Relaxed crystal structures

Ba4Hf3TiO12 (Im-3m), relaxed in r2SCAN:
{"group": "Im-3m", "cell": {"a": 8.264}, "sites": [["Ba", "8c", 0.25, 0.25, 0.25], ["Ti", "2a", 0, 0, 0], ["Hf", "6b", 0, 0.5, 0.5], ["O", "12e", 0.2432, 0, 0], ["O", "12d", 0.25, 0, 0.5]]}

Ba7Hf6TiO21 (R-3), relaxed in r2SCAN:
{"group": "R-3", "cell": {"a": 15.53, "c": 7.191}, "sites": [["Ba", "3b", 0, 0, 0.5], ["Ba", "18f", 0.047, 0.2354, 0.1653], ["Ti", "3a", 0, 0, 0], ["Hf", "18f", 0.2369, 0.19, 0.3313], ["O", "18f", 0.1153, 0.0922, 0.1604], ["O", "18f", 0.3573, 0.2848, 0.4975], ["O", "18f", 0.5957, 0.4753, 0.8328], ["O", "9d", 0.5, 0, 0.5]]}

Ba6Hf5TiO18 (P-3m1), relaxed in r2SCAN:
{"group": "P-3m1", "cell": {"a": 5.862, "c": 14.366}, "sites": [["Ti", "1a", 0, 0, 0], ["Hf", "2d", "1/3", "2/3", 0.1628], ["Hf", "2d", "1/3", "2/3", 0.6683], ["Hf", "1b", 0, 0, 0.5], ["Ba", "2d", "1/3", "2/3", 0.9193], ["Ba", "2c", 0, 0, 0.2453], ["Ba", "2d", "1/3", "2/3", 0.4155], ["O", "6i", 0.1618, 0.8382, 0.0795], ["O", "6i", 0.4993, 0.5007, 0.2471], ["O", "6i", 0.8331, 0.1669, 0.4158]]}

Ba8Hf7TiO24 (C2/m), relaxed in r2SCAN:
{"group": "C2/m", "cell": {"a": 19.487, "b": 5.874, "c": 10.176, "beta": 100.03}, "sites": [["Ti", "2a", 0, 0, 0], ["Hf", "4i", 0.6239, 0, 0.8767], ["Hf", "4i", 0.2494, 0, 0.75], ["Hf", "4i", 0.8758, 0, 0.6273], ["Hf", "2d", 0, 0.5, 0.5], ["Ba", "4i", 0.0615, 0, 0.6915], ["Ba", "4i", 0.6873, 0, 0.5624], ["Ba", "4i", 0.4387, 0, 0.8166], ["Ba", "4i", 0.8148, 0, 0.9382], ["O", "8j", 0.0601, 0.2428, 0.9399], ["O", "8j", 0.1862, 0.7503, 0.8138], ["O", "8j", 0.3122, 0.251, 0.6889], ["O", "8j", 0.4376, 0.7501, 0.5637], ["O", "4i", 0.9397, 0, 0.8194], ["O", "4i", 0.8127, 0, 0.439], ["O", "4i", 0.6866, 0, 0.0632], ["O", "4i", 0.5621, 0, 0.6887]]}

Ba8Hf7TiO24 (Amm2), relaxed in r2SCAN:
{"group": "Amm2", "cell": {"a": 33.143, "b": 5.895, "c": 5.904}, "sites": [["Ti", "2a", 0, 0, 0.03], ["Hf", "4c", 0.1218, 0, -0.0045], ["Hf", "4c", 0.2478, 0, -0.0062], ["Hf", "4c", 0.3739, 0, -0.0063], ["Hf", "2b", 0.5, 0, -0.0063], ["Ba", "4c", 0.0591, 0, 0.5051], ["Ba", "4c", 0.1847, 0, 0.4944], ["Ba", "4c", 0.3108, 0, 0.4937], ["Ba", "4c", 0.4369, 0, 0.4936], ["O", "4c", 0.0584, 0, 0.9844], ["O", "4c", 0.1847, 0, -0.0068], ["O", "4c", 0.3108, 0, -0.0063], ["O", "4c", 0.4369, 0, -0.0062], ["O", "4d", 0, 0.2377, 0.2317], ["O", "8f", 0.122, 0.2497, 0.2441], ["O", "8f", 0.2478, 0.2499, 0.2438], ["O", "8f", 0.3739, 0.25, 0.2438], ["O", "4e", 0.5, 0.25, 0.2437]]}

Ba8Hf7TiO24 (P4mm), relaxed in r2SCAN:
{"group": "P4mm", "cell": {"a": 11.742, "c": 4.174}, "sites": [["Ti", "1a", 0, 0, 0.04], ["Hf", "1b", 0.5, 0.5, 0.0031], ["Hf", "2c", 0.5, 0, 0.0048], ["Hf", "4d", 0.248, 0.248, 0.0039], ["Ba", "4e", 0.2449, 0, 0.5091], ["Ba", "4f", 0.2489, 0.5, 0.5038], ["O", "1a", 0, 0, 0.4738], ["O", "1b", 0.5, 0.5, 0.5028], ["O", "2c", 0.5, 0, 0.5042], ["O", "4d", 0.2471, 0.2471, 0.5029], ["O", "4d", 0.1199, 0.1199, 0.9968], ["O", "4d", 0.3739, 0.3739, 0.0025], ["O", "8g", 0.3743, 0.1249, 0.0034]]}
